Relaxed point defects in CdZn2O3 (Cmc21)

Each is one defect in a periodic cell, named by the atoms that it adds and removes. Nearby atoms may have rearranged, and its site needn't be the most stable one. Unless it was free, the lattice is the bulk crystal's, which may come from another functional.

One O vacancy (Cd12O35Zn24, charge +2), relaxed in r2SCAN:
71
Lattice="10.1194 0 0 0 0 -10.6531 5.0597 8.749 -5.3266" pbc="T T T"
O 6.945 6.679 -14.031
O 13.293 6.682 -14.032
O 10.121 6.989 -13.789
Zn 3.29 4.83 -13.317
Zn 6.814 4.828 -13.317
Cd 10.113 4.833 -13.347
Cd 5.061 7.36 -13.321
Zn 8.397 7.771 -13.297
Zn 11.845 7.774 -13.296
O 3.221 4.97 -11.352
O 6.895 4.964 -11.354
O 1.843 2.057 -11.33
O 8.272 2.054 -11.33
O 8.273 7.882 -11.345
O 11.969 7.886 -11.345
O 5.064 7.639 -11.164
O 5.059 1.78 -11.071
O 10.117 4.718 -11.113
Cd 10.117 1.008 -11.013
Zn 3.322 0.944 -10.684
Zn 6.792 0.938 -10.685
Zn 8.394 3.903 -10.671
Zn 11.841 3.906 -10.672
Cd 5.057 3.956 -10.693
Zn 6.802 6.796 -10.653
Zn 13.442 6.803 -10.654
Cd 10.122 6.881 -10.689
O 3.164 0.848 -8.705
O 6.952 0.849 -8.707
O 8.288 3.822 -8.693
O 11.938 3.818 -8.693
O 6.901 6.721 -8.691
O 13.339 6.722 -8.693
O 5.053 4.015 -8.451
O 10.119 6.988 -8.463
Cd 5.057 1.832 -8.086
Zn 3.347 4.903 -8.004
Zn 6.758 4.904 -8.001
Cd 10.114 4.853 -8.009
Cd 5.06 7.645 -7.996
Zn 8.396 7.806 -8.004
Zn 11.845 7.804 -8.005
Zn 2.082 2.144 -7.869
Zn 8.031 2.148 -7.871
O 1.808 2.02 -5.998
O 8.311 2.02 -6
O 3.213 4.926 -6.041
O 6.902 4.929 -6.038
O 8.264 7.87 -6.039
O 11.971 7.866 -6.041
O 5.056 1.78 -5.853
O 10.116 4.715 -5.792
O 5.055 7.608 -5.704
Cd 5.057 3.934 -5.362
Cd 10.117 6.887 -5.369
Zn 3.353 0.947 -5.305
Zn 6.76 0.952 -5.306
Cd 10.118 1.007 -5.256
Zn 8.403 3.897 -5.317
Zn 11.828 3.898 -5.318
Zn 6.813 6.764 -5.348
Zn 13.416 6.758 -5.348
O 3.23 0.9 -3.352
O 6.889 0.898 -3.353
O 8.299 3.786 -3.363
O 11.927 3.789 -3.364
O 5.052 4.072 -3.125
O 10.12 1.095 -3.008
Cd 5.06 1.903 -2.662
Zn 1.758 1.976 -2.673
Zn 8.363 1.972 -2.673

One Cd vacancy (Cd11O36Zn24, charge -2), relaxed in r2SCAN:
71
Lattice="10.1194 0 0 0 0 -10.6531 5.0597 8.749 -5.3266" pbc="T T T"
O 6.935 6.675 -14.016
O 13.299 6.683 -14.015
O 10.114 6.96 -13.741
Cd 5.06 7.785 -13.609
Cd 10.115 4.78 -13.326
Zn 3.321 4.867 -13.282
Zn 6.79 4.859 -13.282
Zn 8.369 7.787 -13.295
Zn 11.859 7.788 -13.293
O 1.953 2.087 -11.436
O 8.181 2.081 -11.434
O 3.22 4.964 -11.317
O 6.908 4.957 -11.318
O 5.071 7.565 -11.281
O 8.28 7.867 -11.325
O 11.97 7.866 -11.324
O 10.123 4.722 -11.092
O 5.066 1.728 -11.038
Zn 3.252 0.94 -10.671
Zn 6.877 0.938 -10.67
Zn 8.415 3.805 -10.676
Zn 11.832 3.809 -10.678
Cd 5.061 3.911 -10.713
Zn 6.747 6.805 -10.655
Zn 13.513 6.811 -10.655
Cd 10.124 6.87 -10.682
O 3.214 0.86 -8.689
O 6.909 0.86 -8.685
O 8.258 3.822 -8.696
O 11.981 3.823 -8.698
O 6.838 6.766 -8.674
O 13.399 6.771 -8.674
O 5.056 4.045 -8.467
O 10.115 6.951 -8.445
Cd 5.06 1.873 -8.068
O 10.123 1.163 -8.036
Zn 1.745 1.979 -8.023
Zn 8.381 1.978 -8.022
Cd 10.119 4.775 -8.035
Zn 3.346 4.921 -8.016
Zn 6.768 4.916 -8.016
Zn 8.374 7.788 -8.001
Zn 11.857 7.787 -8
Cd 5.059 7.881 -7.83
O 1.922 2.075 -6.029
O 8.196 2.072 -6.027
O 3.213 4.938 -6.045
O 6.908 4.932 -6.047
O 8.301 7.836 -6.029
O 11.943 7.835 -6.029
O 5.056 1.789 -5.824
O 10.121 4.699 -5.796
O 5.064 7.502 -5.697
Cd 10.12 1.008 -5.601
Cd 5.059 3.953 -5.365
Zn 3.337 0.966 -5.314
Zn 6.773 0.966 -5.316
Zn 8.387 3.867 -5.321
Zn 11.856 3.869 -5.319
Zn 6.802 6.772 -5.341
Zn 13.444 6.779 -5.339
Cd 10.122 6.859 -5.328
O 3.23 0.878 -3.354
O 6.874 0.875 -3.355
O 8.279 3.803 -3.359
O 11.954 3.806 -3.357
O 10.112 1.152 -3.349
O 5.054 4.029 -3.115
Zn 1.667 1.931 -2.664
Zn 8.435 1.929 -2.667
Cd 5.054 1.865 -2.614

One Zn vacancy (Cd12O36Zn23, charge -2), relaxed in r2SCAN:
71
Lattice="10.1194 0 0 0 0 -10.6531 5.0597 8.749 -5.3266" pbc="T T T"
O 6.885 6.689 -13.999
O 13.356 6.752 -14.048
O 10.16 6.86 -13.768
Zn 3.315 4.883 -13.363
Zn 6.764 4.845 -13.304
Cd 5.063 7.721 -13.323
Zn 8.433 7.696 -13.322
Zn 11.854 7.769 -13.316
Cd 10.241 4.686 -13.094
O 3.248 5.116 -11.476
O 1.909 1.863 -11.449
O 8.248 2.03 -11.354
O 8.272 7.819 -11.358
O 6.69 4.915 -11.335
O 11.971 7.922 -11.348
O 5.067 1.768 -11.066
O 5.082 7.699 -11.088
O 9.875 4.761 -10.974
Zn 3.327 0.893 -10.659
Cd 10.181 1.231 -10.65
Zn 8.2 3.879 -10.654
Zn 6.763 6.756 -10.661
Zn 13.464 6.817 -10.656
Cd 10.167 6.864 -10.699
Zn 6.794 0.937 -10.639
Cd 4.766 3.925 -10.646
O 3.239 0.785 -8.682
O 6.896 0.865 -8.668
O 8.207 3.77 -8.675
O 6.908 6.729 -8.679
O 13.394 6.783 -8.67
O 12.066 3.75 -8.52
O 10.149 6.962 -8.456
O 10.111 1.142 -8.404
O 5.069 4.054 -8.41
Cd 10.187 4.716 -8.357
Cd 5.036 1.883 -8.066
Zn 1.778 1.938 -8.015
Zn 8.371 1.965 -7.962
Zn 3.328 4.928 -8.005
Zn 6.787 4.899 -7.973
Cd 5.108 7.811 -8.002
Zn 8.427 7.773 -7.973
Zn 11.856 7.8 -7.99
O 1.892 2.002 -6.018
O 8.25 2.081 -5.995
O 10.124 4.643 -5.984
O 3.251 5.016 -6.008
O 6.895 4.977 -6
O 8.353 7.776 -6.001
O 11.956 7.864 -6.021
O 5.055 1.769 -5.828
O 5.089 7.725 -5.768
Zn 11.852 3.883 -5.453
Cd 10.126 1.108 -5.391
Cd 5.052 3.931 -5.412
Cd 10.177 6.73 -5.362
Zn 3.349 0.902 -5.342
Zn 6.78 0.988 -5.31
Zn 8.43 3.937 -5.323
Zn 6.779 6.822 -5.318
Zn 13.502 6.851 -5.347
O 11.965 3.799 -3.465
O 3.25 0.847 -3.382
O 6.885 0.907 -3.34
O 8.325 3.851 -3.341
O 10.109 1.2 -3.167
O 5.054 4.016 -3.193
Zn 1.768 1.988 -2.687
Zn 8.383 1.999 -2.673
Cd 5.033 1.89 -2.646

One interstitial O atom (Cd12O37Zn24, charge -2), loosely relaxed in r2SCAN:
73
Lattice="10.1194 0 0 0 0 -10.6531 5.0597 8.749 -5.3266" pbc="T T T"
O 13.302 6.733 -14.069
O 6.876 6.668 -13.962
O 10.121 6.922 -13.756
Zn 6.783 4.823 -13.353
Zn 3.312 4.858 -13.434
Zn 11.828 7.818 -13.35
Cd 10.186 4.758 -13.336
Cd 5.033 7.665 -13.346
Zn 8.388 7.708 -13.267
O 3.153 5.016 -11.517
O 5.142 1.681 -11.418
O 1.744 2.001 -11.398
O 6.906 4.918 -11.359
O 11.969 7.879 -11.384
O 8.306 2.008 -11.331
O 8.318 7.785 -11.302
O 10.177 4.668 -11.117
O 5.07 7.571 -11.103
Cd 5.081 3.916 -10.83
Zn 6.769 0.954 -10.699
Cd 10.126 0.969 -10.664
Zn 8.45 3.858 -10.676
Zn 13.431 6.747 -10.692
Cd 10.18 6.808 -10.654
Zn 3.389 1.196 -10.57
Zn 6.803 6.756 -10.632
Zn 11.979 3.815 -10.534
O 3.613 3.086 -9.603
O 6.794 0.913 -8.712
O 8.237 3.792 -8.72
O 13.297 6.589 -8.731
O 6.94 6.752 -8.669
O 3.085 0.722 -8.609
O 11.586 3.84 -8.529
O 10.027 1.069 -8.43
O 10.08 7.036 -8.429
Zn 1.672 1.96 -8.052
Cd 4.92 1.984 -8.086
Zn 3.282 4.641 -8.126
Zn 8.319 1.964 -8.026
Cd 5.006 7.586 -8.029
Zn 11.872 7.746 -8.01
Cd 9.924 4.921 -7.854
Zn 6.906 4.957 -7.896
Zn 8.37 7.897 -7.932
O 5.192 4.184 -7.806
O 1.789 1.977 -6.057
O 3.119 4.935 -6.079
O 8.272 2.054 -6.042
O 11.983 7.853 -6.047
O 8.289 8.01 -5.974
O 7.11 5.064 -5.919
O 5.033 1.767 -5.778
O 5.07 7.557 -5.791
O 10.115 4.751 -5.635
Cd 5.105 4.038 -5.541
Zn 3.302 0.919 -5.41
Zn 6.766 0.964 -5.39
Cd 10.084 0.988 -5.379
Zn 11.834 3.822 -5.388
Zn 13.437 6.722 -5.383
Zn 6.859 6.876 -5.275
Cd 10.098 6.95 -5.339
Zn 8.425 3.838 -5.232
O 6.95 0.814 -3.426
O 3.166 0.893 -3.442
O 11.962 3.726 -3.418
O 8.306 3.731 -3.272
O 5.063 4.069 -3.278
O 10.093 1.02 -3.148
Cd 5.061 1.877 -2.933
Zn 1.686 1.915 -2.68
Zn 8.392 1.875 -2.641

One interstitial O atom (Cd12O37Zn24, charge -1, atomic moments summing to 0.9 μB), relaxed in r2SCAN:
73
Lattice="10.1194 0 0 0 0 -10.6531 5.0597 8.749 -5.3266" pbc="T T T"
O 13.32 6.73 -14.064
O 6.864 6.69 -13.991
O 10.112 6.928 -13.771
Zn 6.799 4.843 -13.391
Zn 3.279 4.868 -13.443
Zn 11.834 7.793 -13.354
Cd 10.152 4.769 -13.321
Cd 5.031 7.684 -13.326
Zn 8.379 7.729 -13.302
O 3.136 4.997 -11.508
O 5.1 1.668 -11.39
O 6.935 4.937 -11.397
O 11.968 7.857 -11.389
O 8.295 2.014 -11.331
O 1.839 2.05 -11.33
O 8.29 7.811 -11.337
Cd 5.08 3.902 -11.054
O 10.16 4.68 -11.103
O 5.061 7.582 -11.084
Zn 6.765 0.955 -10.696
Cd 10.146 1.007 -10.694
Zn 8.432 3.862 -10.673
Zn 13.431 6.741 -10.684
Cd 10.149 6.835 -10.687
Zn 3.401 1.08 -10.598
Zn 6.798 6.752 -10.647
Zn 11.955 3.873 -10.533
O 3.857 3.289 -9.43
O 3.122 0.774 -8.657
O 6.816 0.889 -8.714
O 8.215 3.774 -8.716
O 13.307 6.606 -8.719
O 6.919 6.712 -8.679
O 11.649 3.824 -8.572
O 10.053 1.074 -8.463
O 10.083 7.027 -8.458
Zn 3.264 4.718 -8.05
Cd 5.014 7.634 -8.054
Zn 1.671 1.95 -8.04
Cd 4.975 1.896 -8.014
Zn 8.345 1.939 -8.034
Zn 11.863 7.745 -8.009
Zn 8.363 7.852 -7.952
Zn 6.881 4.929 -7.901
Cd 9.942 4.899 -7.936
O 5.165 4.123 -7.735
O 1.799 1.996 -6.058
O 8.283 2.028 -6.054
O 3.113 4.953 -6.035
O 8.272 7.941 -5.995
O 11.96 7.86 -6.049
O 7.016 5.015 -5.921
O 5.054 7.595 -5.819
O 5.042 1.747 -5.72
O 10.081 4.736 -5.716
Zn 3.286 0.919 -5.383
Zn 6.797 0.934 -5.383
Zn 11.796 3.84 -5.379
Cd 5.051 4.002 -5.448
Zn 13.436 6.768 -5.378
Cd 10.102 6.912 -5.354
Cd 10.101 1.004 -5.342
Zn 8.406 3.826 -5.276
Zn 6.804 6.854 -5.302
O 6.972 0.812 -3.417
O 3.146 0.872 -3.417
O 11.932 3.74 -3.412
O 8.3 3.74 -3.314
O 5.049 4.032 -3.18
O 10.121 1.07 -3.104
Cd 5.065 1.811 -2.938
Zn 1.72 1.946 -2.633
Zn 8.395 1.902 -2.639

One interstitial Cd atom (Cd13O36Zn24, charge +2), loosely relaxed in r2SCAN:
73
Lattice="10.1194 0 0 0 0 -10.6531 5.0597 8.749 -5.3266" pbc="T T T"
O 6.84 6.667 -14.093
O 13.357 6.684 -13.94
O 10.044 6.987 -13.767
Zn 8.211 7.907 -13.59
Cd 5.085 7.752 -13.374
Zn 11.862 7.777 -13.381
Zn 3.361 4.851 -13.26
Zn 6.784 4.885 -13.285
O 7.997 8.041 -11.558
Cd 9.754 6.949 -11.503
O 1.816 1.901 -11.404
O 8.296 2.052 -11.315
O 3.212 4.941 -11.271
O 6.966 4.991 -11.327
O 11.862 7.717 -11.302
O 5.082 1.782 -11.159
O 10.195 4.758 -11.188
O 5.089 7.694 -11.137
Zn 11.904 3.67 -10.784
Zn 13.591 6.83 -10.761
Zn 3.377 0.935 -10.732
Cd 10.085 0.958 -10.683
Cd 5.123 3.929 -10.716
Zn 8.456 3.89 -10.661
Zn 6.793 1.02 -10.591
Zn 6.767 6.81 -10.644
Cd 11.356 5.99 -9.628
O 3.197 1.005 -8.772
O 8.285 3.765 -8.702
O 11.886 3.907 -8.724
O 6.923 6.691 -8.697
O 13.299 6.705 -8.693
O 6.856 0.869 -8.629
O 10.106 1.166 -8.452
O 5.066 4.03 -8.489
Cd 5.084 7.712 -8.054
Cd 5.037 1.889 -7.977
Zn 8.349 1.926 -7.981
Zn 1.705 2.014 -8.03
Zn 6.786 4.849 -8.028
O 10.197 6.82 -7.998
Zn 8.43 7.722 -7.988
Zn 3.4 4.835 -7.94
Zn 11.941 7.911 -7.748
Cd 9.964 4.529 -7.611
O 1.838 2.114 -6.072
O 6.915 4.888 -6.064
O 8.225 1.977 -6.012
O 3.255 4.937 -6
O 8.262 7.84 -6.009
O 5.058 1.741 -5.752
O 5.055 7.569 -5.837
O 12.026 7.894 -5.833
O 10.104 4.633 -5.455
Cd 10.138 1.108 -5.378
Zn 6.772 6.726 -5.41
Cd 10.127 6.868 -5.415
Zn 6.763 0.856 -5.31
Zn 3.284 1.004 -5.343
Cd 5.092 3.913 -5.308
Zn 13.499 6.746 -5.26
Zn 8.281 3.774 -5.236
Zn 11.937 3.871 -5.246
O 3.238 0.786 -3.393
O 6.905 0.839 -3.345
O 12.041 3.723 -3.289
O 8.225 3.752 -3.291
O 10.098 1.113 -3.152
O 5.07 4.029 -3.076
Cd 10.138 4.708 -2.902
Zn 1.74 1.852 -2.714
Cd 5.046 1.859 -2.737
Zn 8.383 1.926 -2.625

One interstitial Zn atom (Cd12O36Zn25, charge +2), relaxed in r2SCAN:
73
Lattice="10.1194 0 0 0 0 -10.6531 5.0597 8.749 -5.3266" pbc="T T T"
O 6.87 6.691 -14.101
O 13.323 6.684 -13.983
O 10.061 7.008 -13.602
Cd 10.149 4.795 -13.355
Cd 5.07 7.706 -13.377
Zn 8.25 7.87 -13.431
Zn 3.348 4.847 -13.294
Zn 6.806 4.895 -13.304
Zn 11.874 7.808 -13.321
O 8.036 8.011 -11.458
O 1.81 1.847 -11.408
O 8.328 2.079 -11.322
O 3.206 4.915 -11.296
O 6.979 4.972 -11.341
O 11.942 7.844 -11.319
O 5.074 1.773 -11.142
Cd 9.896 7.124 -11.07
O 5.062 7.638 -11.132
O 10.281 4.839 -11.016
Zn 11.924 3.621 -10.821
Zn 13.517 6.815 -10.776
Zn 3.375 0.886 -10.721
Cd 10.071 0.921 -10.677
Zn 6.818 1.005 -10.658
Cd 5.131 3.934 -10.718
Zn 8.491 3.921 -10.647
Zn 6.755 6.779 -10.64
Zn 11.498 5.715 -9.559
O 3.179 0.953 -8.759
O 13.149 6.603 -8.755
O 6.882 0.868 -8.693
O 8.269 3.776 -8.701
O 11.864 3.905 -8.722
O 6.874 6.682 -8.685
O 10.181 6.83 -8.559
O 5.052 4.016 -8.484
O 10.099 1.129 -8.449
Cd 4.985 7.654 -8.101
Zn 8.417 7.715 -8.055
Cd 5.045 1.853 -8.021
Zn 8.357 1.937 -7.997
Zn 1.69 1.998 -8.038
Zn 6.765 4.84 -8.006
Zn 3.386 4.779 -7.899
Zn 11.804 7.879 -7.897
Cd 9.902 4.675 -7.659
O 1.817 2.122 -6.076
O 8.345 7.795 -6.081
O 8.269 2.05 -6.025
O 3.235 4.921 -5.973
O 6.93 4.901 -6.045
O 11.973 7.873 -5.968
O 5.05 7.54 -5.878
O 5.061 1.751 -5.785
O 10.12 4.735 -5.526
Cd 10.129 1.06 -5.412
Zn 6.802 6.757 -5.423
Zn 3.277 1.041 -5.348
Zn 6.808 0.957 -5.306
Cd 5.101 3.922 -5.32
Zn 13.461 6.762 -5.302
Zn 8.348 3.835 -5.218
Zn 11.879 3.876 -5.227
Cd 10.145 6.925 -5.209
O 3.232 0.808 -3.396
O 6.899 0.889 -3.34
O 11.979 3.726 -3.263
O 8.298 3.792 -3.272
O 10.077 1.058 -3.179
O 5.078 4.049 -3.085
Zn 1.696 1.831 -2.726
Cd 5.029 1.881 -2.72
Zn 8.405 1.944 -2.635

O in place of one Cd atom (Cd11O37Zn24, charge -2), loosely relaxed in r2SCAN:
72
Lattice="10.1194 0 0 0 0 -10.6531 5.0597 8.749 -5.3266" pbc="T T T"
O 6.963 6.644 -14.009
O 13.332 6.635 -13.997
O 10.143 6.95 -13.736
Cd 5.09 7.776 -13.643
Zn 3.409 4.823 -13.255
Zn 6.854 4.832 -13.264
Cd 10.176 4.772 -13.282
Zn 8.388 7.745 -13.26
Zn 11.901 7.731 -13.256
O 8.729 2.226 -11.545
O 7.193 2.264 -11.513
O 1.776 2.052 -11.416
O 3.352 4.887 -11.289
O 7.02 5.03 -11.312
O 5.096 7.537 -11.313
O 12.054 7.833 -11.303
O 8.311 7.889 -11.295
O 10.27 4.831 -11.059
O 4.833 1.643 -10.944
Cd 5.241 3.829 -10.724
Zn 11.922 3.801 -10.672
Zn 3.046 0.887 -10.636
Zn 8.547 3.977 -10.649
Zn 13.575 6.747 -10.636
Zn 6.766 6.841 -10.632
Cd 10.166 6.959 -10.637
Zn 6.57 0.738 -10.532
O 3.159 0.804 -8.655
O 8.322 3.826 -8.703
O 12.044 3.804 -8.687
O 6.879 6.763 -8.653
O 6.899 0.826 -8.622
O 13.463 6.739 -8.65
O 5.126 4.002 -8.48
O 10.163 6.968 -8.404
O 10.126 1.154 -8.05
Cd 4.999 1.84 -8.073
Zn 1.742 1.979 -7.996
Zn 8.387 1.975 -8.049
Cd 10.196 4.786 -8.049
Zn 3.43 4.88 -8.011
Zn 6.812 4.901 -8.019
Zn 8.413 7.797 -7.983
Zn 11.929 7.771 -7.992
Cd 5.106 7.877 -7.779
O 6.926 4.899 -6.052
O 1.955 2.066 -6.009
O 8.24 2.066 -6.046
O 3.274 4.888 -6.039
O 8.261 7.799 -6.019
O 11.939 7.759 -6.012
O 5.102 1.744 -5.835
O 10.168 4.682 -5.818
Cd 10.152 0.969 -5.646
O 5.061 7.494 -5.647
Zn 8.435 3.863 -5.358
Zn 6.828 0.944 -5.347
Zn 3.376 0.979 -5.271
Cd 5.107 3.891 -5.33
Zn 11.889 3.861 -5.302
Zn 6.787 6.714 -5.325
Zn 13.455 6.717 -5.32
Cd 10.069 6.815 -5.316
O 6.989 0.841 -3.388
O 10.227 1.091 -3.412
O 8.352 3.818 -3.397
O 3.333 0.898 -3.309
O 12.009 3.802 -3.341
O 5.133 3.975 -3.089
Zn 8.552 1.927 -2.844
Zn 1.737 1.926 -2.669
Cd 5.202 1.816 -2.511

O in place of one Cd atom (Cd11O37Zn24, charge -1, atomic moments summing to 0.9 μB), loosely relaxed in r2SCAN:
72
Lattice="10.1194 0 0 0 0 -10.6531 5.0597 8.749 -5.3266" pbc="T T T"
O 6.967 6.649 -14.012
O 13.33 6.643 -14.003
O 10.147 6.971 -13.752
Cd 5.091 7.774 -13.642
Zn 3.403 4.835 -13.266
Zn 6.851 4.844 -13.274
Cd 10.193 4.799 -13.328
Zn 11.904 7.738 -13.258
Zn 8.393 7.754 -13.268
O 8.679 2.241 -11.555
O 7.231 2.276 -11.488
O 1.847 2.054 -11.417
O 3.32 4.897 -11.297
O 6.993 4.996 -11.312
O 5.09 7.529 -11.307
O 12.044 7.838 -11.305
O 8.309 7.87 -11.301
O 10.255 4.803 -11.096
O 4.882 1.65 -10.987
Zn 11.909 3.807 -10.671
Cd 5.185 3.862 -10.711
Zn 3.101 0.877 -10.634
Zn 8.545 4.045 -10.595
Zn 6.761 6.829 -10.643
Zn 13.561 6.754 -10.637
Cd 10.169 6.943 -10.641
Zn 6.547 0.722 -10.514
O 3.186 0.82 -8.665
O 8.327 3.82 -8.681
O 12.032 3.801 -8.696
O 6.885 6.742 -8.667
O 13.452 6.733 -8.655
O 6.896 0.841 -8.627
O 5.119 4.003 -8.476
O 10.163 6.953 -8.408
O 10.125 1.154 -8.054
Cd 5.006 1.854 -8.018
Zn 1.747 1.974 -8.005
Zn 8.387 1.973 -8.015
Cd 10.204 4.78 -8.008
Zn 3.414 4.876 -8.007
Zn 6.809 4.894 -8.002
Zn 8.411 7.779 -7.99
Zn 11.921 7.76 -7.996
Cd 5.109 7.84 -7.803
O 1.962 2.056 -6.02
O 8.248 2.058 -6.014
O 3.27 4.898 -6.038
O 6.93 4.903 -6.038
O 8.274 7.803 -6.023
O 11.946 7.78 -6.012
O 5.102 1.754 -5.794
O 10.175 4.669 -5.785
O 5.065 7.516 -5.659
Cd 10.167 0.961 -5.648
Zn 6.823 0.938 -5.335
Zn 3.373 0.962 -5.28
Zn 11.907 3.845 -5.299
Cd 5.102 3.909 -5.321
Zn 8.433 3.865 -5.347
Zn 6.788 6.729 -5.328
Zn 13.464 6.726 -5.324
Cd 10.077 6.804 -5.326
O 6.978 0.845 -3.365
O 10.233 1.084 -3.395
O 8.354 3.811 -3.372
O 3.309 0.878 -3.316
O 12.017 3.789 -3.337
O 5.131 3.98 -3.073
Zn 8.555 1.918 -2.924
Zn 1.737 1.921 -2.676
Cd 5.16 1.817 -2.58

O in place of one Cd atom (Cd11O37Zn24, charge +1, atomic moments summing to 0.9 μB), loosely relaxed in r2SCAN:
72
Lattice="10.1194 0 0 0 0 -10.6531 5.0597 8.749 -5.3266" pbc="T T T"
O 6.958 6.656 -14.008
O 13.259 6.686 -14.015
O 10.121 6.992 -13.779
Cd 5.057 7.738 -13.715
Cd 10.147 4.824 -13.409
Zn 6.781 4.846 -13.288
Zn 3.319 4.868 -13.302
Zn 8.382 7.775 -13.295
Zn 11.847 7.782 -13.245
O 2.136 2.171 -11.434
O 5.077 7.615 -11.426
O 6.907 4.895 -11.316
O 3.235 4.993 -11.34
O 8.264 7.851 -11.336
O 11.981 7.895 -11.288
O 10.144 4.731 -11.172
O 5.17 1.723 -11.108
O 8.536 1.937 -10.965
Zn 3.363 0.906 -10.69
Cd 5.03 3.895 -10.7
Zn 11.841 3.886 -10.693
Zn 6.722 6.787 -10.705
Zn 13.535 6.836 -10.688
Cd 10.129 6.884 -10.688
Zn 6.803 0.815 -10.567
Zn 8.459 3.997 -10.588
O 9.816 1.39 -10.462
O 9.879 1.301 -8.99
O 3.161 0.85 -8.724
O 8.26 3.88 -8.65
O 11.925 3.858 -8.721
O 6.808 6.76 -8.719
O 13.435 6.784 -8.706
O 6.844 0.872 -8.621
O 5.035 4.027 -8.463
O 10.125 6.982 -8.454
Zn 1.776 2.037 -8.108
Zn 8.357 7.783 -8.056
Cd 4.99 1.877 -7.999
Zn 8.225 2.067 -7.981
Cd 10.111 4.839 -7.95
Zn 3.335 4.932 -8.048
Zn 6.724 4.933 -8.001
Zn 11.877 7.786 -8.04
Cd 5.076 7.771 -7.718
O 1.768 1.976 -6.154
O 3.167 4.877 -6.081
O 8.307 7.836 -6.073
O 11.996 7.826 -6.062
O 8.325 1.994 -6.038
O 6.938 4.878 -6.032
O 5.047 1.791 -5.763
O 10.11 4.681 -5.725
O 5.084 7.366 -5.584
Zn 3.298 0.955 -5.367
Zn 11.833 3.795 -5.357
Cd 5.045 3.982 -5.358
Cd 10.142 6.862 -5.359
Cd 10.127 0.914 -5.342
Zn 6.784 0.983 -5.29
Zn 8.399 3.818 -5.279
Zn 6.889 6.717 -5.328
Zn 13.407 6.688 -5.332
O 3.197 0.878 -3.405
O 11.977 3.765 -3.395
O 6.944 0.92 -3.294
O 8.29 3.739 -3.283
O 10.158 1.104 -3.132
O 5.05 4.037 -3.115
Cd 5.029 1.864 -2.701
Zn 8.48 1.918 -2.665
Zn 1.727 1.946 -2.631

O in place of one Zn atom (Cd12O37Zn23, charge -2), relaxed in r2SCAN:
72
Lattice="10.1194 0 0 0 0 -10.6531 5.0597 8.749 -5.3266" pbc="T T T"
O 6.892 6.685 -14.009
O 13.382 6.775 -14.034
O 10.177 6.868 -13.775
Zn 3.309 4.897 -13.389
Cd 5.092 7.815 -13.416
Zn 6.72 4.865 -13.291
Zn 8.438 7.675 -13.319
Zn 11.875 7.76 -13.295
O 2.115 1.852 -11.565
O 3.181 5.136 -11.496
O 8.258 2.034 -11.36
O 8.313 7.731 -11.353
O 9.639 4.741 -11.318
O 6.608 4.94 -11.33
O 11.969 7.898 -11.329
O 5.086 7.727 -11.169
O 5.126 1.732 -11.02
Zn 3.391 0.806 -10.67
Cd 10.334 1.6 -10.655
Cd 4.672 3.877 -10.722
Zn 6.726 6.78 -10.657
Cd 10.21 6.787 -10.713
Zn 13.52 6.828 -10.679
Zn 6.86 0.9 -10.632
Zn 7.999 3.818 -10.62
O 10.557 3.998 -10.37
O 3.246 0.767 -8.69
O 6.921 0.846 -8.664
O 8.119 3.793 -8.672
O 6.864 6.762 -8.675
O 13.459 6.817 -8.688
O 5.032 4.044 -8.501
O 10.175 6.891 -8.494
O 10.138 1.235 -8.424
Cd 10.131 4.659 -8.203
Cd 5.06 1.891 -8.114
Zn 8.374 1.979 -7.979
Zn 6.697 4.931 -7.985
Zn 3.4 5 -7.972
Zn 8.451 7.715 -7.992
Zn 11.873 7.773 -8.029
Zn 1.823 1.883 -7.932
O 12.07 3.781 -7.913
Cd 5.119 7.897 -7.9
O 12 7.852 -6.06
O 8.224 2.078 -6.015
O 6.836 4.994 -6.019
O 3.381 5.104 -5.962
O 8.395 7.709 -6.023
O 5.061 1.749 -5.878
O 1.898 1.873 -5.934
O 10.101 4.624 -5.835
Zn 11.948 3.858 -5.672
O 5.146 7.886 -5.685
Zn 3.401 0.823 -5.354
Cd 10.085 1.115 -5.364
Zn 8.346 3.932 -5.351
Cd 10.244 6.74 -5.379
Zn 6.768 0.972 -5.319
Cd 5.051 3.878 -5.348
Zn 6.773 6.841 -5.328
Zn 13.588 6.93 -5.327
O 12.05 3.78 -3.592
O 3.33 0.779 -3.403
O 6.894 0.886 -3.353
O 8.228 3.825 -3.37
O 10.133 1.262 -3.15
O 5.041 3.972 -3.139
Zn 1.859 1.983 -2.79
Cd 10.225 4.643 -2.832
Zn 8.375 1.992 -2.668
Cd 5.054 1.848 -2.596
